Relaxed crystal structures

Cs2NaLaCl6 (Fm-3m), relaxed in r2SCAN0:
{"group": "Fm-3m", "cell": {"a": 11}, "sites": [["Cs", "8c", 0.25, 0.25, 0.25], ["Na", "4a", 0, 0, 0], ["La", "4b", 0.5, 0.5, 0.5], ["Cl", "24e", 0.2487, 0, 0]]}

Na3AlF6 (Fm-3m), relaxed in r2SCAN0:
{"group": "Fm-3m", "cell": {"a": 7.818}, "sites": [["Na", "8c", 0.25, 0.25, 0.25], ["Na", "4a", 0, 0, 0], ["Al", "4b", 0.5, 0.5, 0.5], ["F", "24e", 0.2722, 0, 0]]}

NaLiBa2F6 (Fm-3m), relaxed in r2SCAN0:
{"group": "Fm-3m", "cell": {"a": 8.115}, "sites": [["Ba", "8c", 0.25, 0.25, 0.25], ["Na", "4a", 0, 0, 0], ["Li", "4b", 0.5, 0.5, 0.5], ["F", "24e", 0.2604, 0, 0]]}

K2NaGaF6 (Fm-3m), relaxed in r2SCAN0:
{"group": "Fm-3m", "cell": {"a": 8.169}, "sites": [["K", "8c", 0.25, 0.25, 0.25], ["Na", "4a", 0, 0, 0], ["Ga", "4b", 0.5, 0.5, 0.5], ["F", "24e", 0.2702, 0, 0]]}
